Relaxed structures: Pnma AlO2H(100) on F-43m DyNiSb(100)

6 cells of AlO2H(100) on 4 of DyNiSb(100), with [010] along [01-1]; the film is strained by +4.7% and +2.1% in the plane and −1.7% along its normal. The learned potential PET-MAD placed the film on the substrate, for up to three pairs of terminations. DFT then relaxed up to 6 Å on each side of the interface, with the rest of the substrate held and the rest of the film rigid, and the same atoms of each slab alone.

The interface (Al48Dy28H48Ni28O96Sb28), relaxed in r2SCAN+rVV10:
276
Lattice="0 8.9006 0 -8.9006 0 0 0 0 53.76" pbc="T T F"
Ni -6.674 0.003 6.624
Ni -2.224 4.453 6.624
Dy -4.367 0.003 7.814
Dy -0.086 0.004 7.814
Sb -6.678 2.218 7.771
Sb -2.228 2.236 7.774
Dy -8.818 4.453 7.814
Dy -4.537 4.454 7.814
Sb -6.679 6.686 7.774
Sb -2.227 6.668 7.771
Ni -4.45 2.228 9.389
Ni 0 2.228 9.389
Ni -4.451 6.678 9.389
Ni 0 6.678 9.389
Sb -4.445 0 10.954
Sb -0.01 0.001 10.954
Dy -6.676 2.219 10.953
Dy -2.227 2.232 10.953
Sb -8.895 4.45 10.954
Sb -4.461 4.451 10.954
Dy -6.677 6.683 10.953
Dy -2.225 6.669 10.953
Ni -6.675 0 12.526
Ni -2.225 0 12.526
Ni -6.675 4.45 12.526
Ni -2.225 4.45 12.526
Dy -4.45 0 14.099
Dy 0 0 14.099
Sb -6.675 2.225 14.099
Sb -2.225 2.225 14.099
Dy -4.45 4.45 14.099
Dy 0 4.45 14.099
Sb -6.675 6.675 14.099
Sb -2.225 6.675 14.099
Ni -4.45 2.225 15.673
Ni 0 2.225 15.673
Ni -4.45 6.675 15.673
Ni 0 6.675 15.673
Sb -4.45 0 17.246
Sb 0 0 17.246
Dy -6.675 2.225 17.246
Dy -2.225 2.225 17.246
Sb -4.45 4.45 17.246
Sb 0 4.45 17.246
Dy -6.675 6.675 17.246
Dy -2.225 6.675 17.246
Ni -6.675 0 18.82
Ni -2.225 0 18.82
Ni -6.675 4.45 18.82
Ni -2.225 4.45 18.82
Dy -4.45 0 20.393
Dy 0 0 20.393
Sb -6.675 2.225 20.393
Sb -2.225 2.225 20.393
Dy -4.45 4.45 20.393
Dy 0 4.45 20.393
Sb -6.675 6.675 20.393
Sb -2.225 6.675 20.393
Ni -4.45 2.225 21.966
Ni 0 2.225 21.966
Ni -4.45 6.675 21.966
Ni 0 6.675 21.966
Dy -6.689 2.224 23.52
Dy -2.226 2.224 23.503
Dy -6.67 6.674 23.527
Dy -2.239 6.674 23.526
Sb -4.462 0.005 23.553
Sb -4.463 4.444 23.553
Sb -0.01 4.461 23.559
Sb -0.01 8.888 23.559
Ni -6.7 4.467 25.101
Ni -2.255 4.458 25.093
Ni -6.698 8.881 25.099
Ni -2.255 8.89 25.093
Sb -6.757 2.223 26.629
Sb -2.242 2.224 26.587
Dy -4.477 0.11 26.733
Dy -4.478 4.335 26.733
Dy -0.037 4.576 26.74
Sb -6.651 6.673 26.681
Sb -2.324 6.673 26.671
Dy -0.037 8.77 26.739
Ni -0.137 2.222 27.822
Ni -4.548 6.672 28.024
H -3.615 2.217 28.772
O -4.159 4.841 29.164
O -4.149 8.493 29.159
O -8.732 5.122 29.265
H -7.758 5.167 29.302
O -8.728 8.21 29.264
H -7.752 8.164 29.297
O -4.356 2.217 29.412
H -3.206 4.872 29.376
H -3.195 8.46 29.371
O -8.502 2.212 29.639
H -7.525 2.215 29.782
Al -0.654 6.667 30.228
Al -5.053 0.775 30.325
Al -5.058 3.652 30.33
Al -5.235 6.664 30.257
Al -0.625 0.748 30.358
Al -0.625 3.679 30.36
O -6.156 5.128 30.724
O -1.719 5.177 30.72
O -6.152 8.203 30.733
O -1.724 8.155 30.722
O -6.187 2.209 30.814
O -1.683 2.212 30.801
O -8.358 6.664 31.621
O -3.955 6.661 31.605
O -3.918 0.723 31.724
O -3.924 3.7 31.731
O -8.376 0.709 31.755
O -8.376 3.726 31.759
Al -7.336 2.216 32.228
Al -2.869 2.213 32.178
Al -7.32 5.181 32.172
Al -2.887 5.186 32.154
Al -2.889 8.137 32.155
Al -7.326 8.152 32.171
H -5.31 6.669 32.736
H -0.864 6.661 32.733
H -5.286 0.729 32.794
H -0.849 0.715 32.787
H -5.288 3.702 32.794
H -0.85 3.702 32.789
O -1.802 0.714 33.049
O -6.257 6.671 33.017
O -1.81 6.661 33.01
O -6.239 0.719 33.059
O -6.239 3.709 33.061
O -1.802 3.706 33.052
O -7.966 2.214 34.027
O -3.515 2.214 34.027
O -7.966 5.181 34.027
O -3.515 5.181 34.027
O -7.966 8.148 34.027
O -3.515 8.148 34.027
H -4.466 2.215 34.329
H -0.016 2.215 34.329
H -4.466 5.181 34.329
H -0.016 5.181 34.329
H -4.466 8.148 34.329
H -0.016 8.148 34.329
Al -6.878 0.73 34.87
Al -2.428 0.73 34.87
Al -6.878 3.697 34.87
Al -2.428 3.697 34.87
Al -6.878 6.664 34.87
Al -2.428 6.664 34.87
O -5.826 2.214 35.368
O -1.376 2.214 35.368
O -5.826 5.181 35.368
O -1.376 5.181 35.368
O -5.826 8.147 35.368
O -1.376 8.147 35.368
O -8.048 0.73 36.31
O -3.598 0.73 36.31
O -8.048 3.697 36.31
O -3.598 3.697 36.31
O -8.048 6.664 36.31
O -3.598 6.664 36.31
Al -4.651 2.214 36.803
Al -0.201 2.214 36.803
Al -4.651 5.181 36.803
Al -0.201 5.181 36.803
Al -4.651 8.148 36.803
Al -0.201 8.148 36.803
H -6.68 0.732 37.344
H -2.229 0.732 37.344
H -6.68 3.699 37.344
H -2.229 3.699 37.344
H -6.68 6.665 37.344
H -2.229 6.665 37.344
O -5.73 0.731 37.651
O -1.28 0.731 37.651
O -5.73 3.698 37.651
O -1.28 3.698 37.651
O -5.73 6.665 37.651
O -1.28 6.665 37.651
O -8.465 2.21 38.634
O -4.015 2.21 38.634
O -8.465 5.177 38.634
O -4.015 5.177 38.634
O -8.465 8.144 38.634
O -4.015 8.144 38.634
H -7.513 2.209 38.936
H -3.063 2.209 38.936
H -7.513 5.176 38.936
H -3.063 5.176 38.936
H -7.513 8.143 38.936
H -3.063 8.143 38.936
Al -5.098 0.727 39.482
Al -0.648 0.727 39.482
Al -5.098 3.694 39.482
Al -0.648 3.694 39.482
Al -5.098 6.661 39.482
Al -0.648 6.661 39.482
O -6.153 2.211 39.977
O -1.702 2.211 39.977
O -6.153 5.178 39.977
O -1.702 5.178 39.977
O -6.153 8.145 39.977
O -1.702 8.145 39.977
O -8.365 0.727 40.911
O -3.915 0.727 40.911
O -8.365 3.694 40.911
O -3.915 3.694 40.911
O -8.365 6.661 40.911
O -3.915 6.661 40.911
Al -7.319 2.211 41.42
Al -2.868 2.211 41.42
Al -7.319 5.178 41.42
Al -2.868 5.178 41.42
Al -7.319 8.145 41.42
Al -2.868 8.145 41.42
H -5.284 0.725 41.959
H -0.833 0.725 41.959
H -5.284 3.692 41.959
H -0.833 3.692 41.959
H -5.284 6.659 41.959
H -0.833 6.659 41.959
O -6.233 0.726 42.263
O -1.783 0.726 42.263
O -6.233 3.693 42.263
O -1.783 3.693 42.263
O -6.233 6.66 42.263
O -1.783 6.66 42.263
O -7.951 2.209 43.246
O -3.501 2.209 43.246
O -7.951 5.176 43.246
O -3.501 5.176 43.246
O -7.951 8.143 43.246
O -3.501 8.143 43.246
H -4.451 2.208 43.52
H 0 2.208 43.52
H -4.451 5.175 43.52
H 0 5.175 43.52
H -4.451 8.142 43.52
H 0 8.142 43.52
Al -6.869 0.727 44.114
Al -2.419 0.727 44.114
Al -6.869 3.694 44.114
Al -2.419 3.694 44.114
Al -6.869 6.661 44.114
Al -2.419 6.661 44.114
O -5.816 2.21 44.576
O -1.366 2.21 44.576
O -5.816 5.177 44.576
O -1.366 5.177 44.576
O -5.816 8.144 44.576
O -1.366 8.144 44.576
O -8 0.728 45.555
O -3.55 0.728 45.555
O -8 3.695 45.555
O -3.55 3.695 45.555
O -8 6.662 45.555
O -3.55 6.662 45.555
Al -4.67 2.21 45.965
Al -0.22 2.21 45.965
Al -4.67 5.177 45.965
Al -0.22 5.177 45.965
Al -4.67 8.144 45.965
Al -0.22 8.144 45.965
O -5.4 0.727 46.971
O -0.95 0.727 46.971
O -5.4 3.693 46.971
O -0.95 3.693 46.971
O -5.4 6.66 46.971
O -0.95 6.66 46.971
H -6.358 0.724 47.097
H -1.907 0.724 47.097
H -6.358 3.691 47.097
H -1.907 3.691 47.097
H -6.358 6.658 47.097
H -1.907 6.658 47.097
